Relaxed structures: Li2In2Se3Te

In Li2In2Se3Te, every Li atom was replaced by Na or Ag. Each began in the structure of Li2In2Se3Te, and the atoms and the lattice relaxed within its symmetry.

Li2In2Se3Te (C2), relaxed in r2SCAN+D3(BJ)-ATM:
{"group": "C2", "cell": {"a": 13.302, "b": 6.022, "c": 6.13, "beta": 116.59}, "sites": [["In", "4c", 0.1262, 0.4717, 0.3831], ["Li", "4c", 0.136, 0.9987, 0.8665], ["Se", "2b", 0, 0.2175, 0.5], ["Se", "4c", 0.2497, 0.7264, 0.7501], ["Te", "2a", 0, 0.7518, 0]]}

Na2In2Se3Te (C2), relaxed in r2SCAN+D3(BJ)-ATM:
{"group": "C2", "cell": {"a": 12.443, "b": 6.825, "c": 6.965, "beta": 122.05}, "sites": [["In", "4c", 0.1273, 0.4734, 0.3842], ["Na", "4c", 0.144, 0.0015, 0.877], ["Se", "2b", 0, 0.2575, 0.5], ["Se", "4c", 0.2497, 0.7242, 0.7097], ["Te", "2a", 0, 0.7069, 0]]}

Ag2In2Se3Te (C2), relaxed in r2SCAN+D3(BJ)-ATM:
{"group": "C2", "cell": {"a": 13.501, "b": 6.179, "c": 6.252, "beta": 116.78}, "sites": [["Ag", "4c", 0.1329, 0.994, 0.8695], ["In", "4c", 0.1273, 0.4732, 0.3851], ["Se", "2b", 0, 0.233, 0.5], ["Se", "4c", 0.2498, 0.2282, 0.2596], ["Te", "2a", 0, 0.739, 0]]}
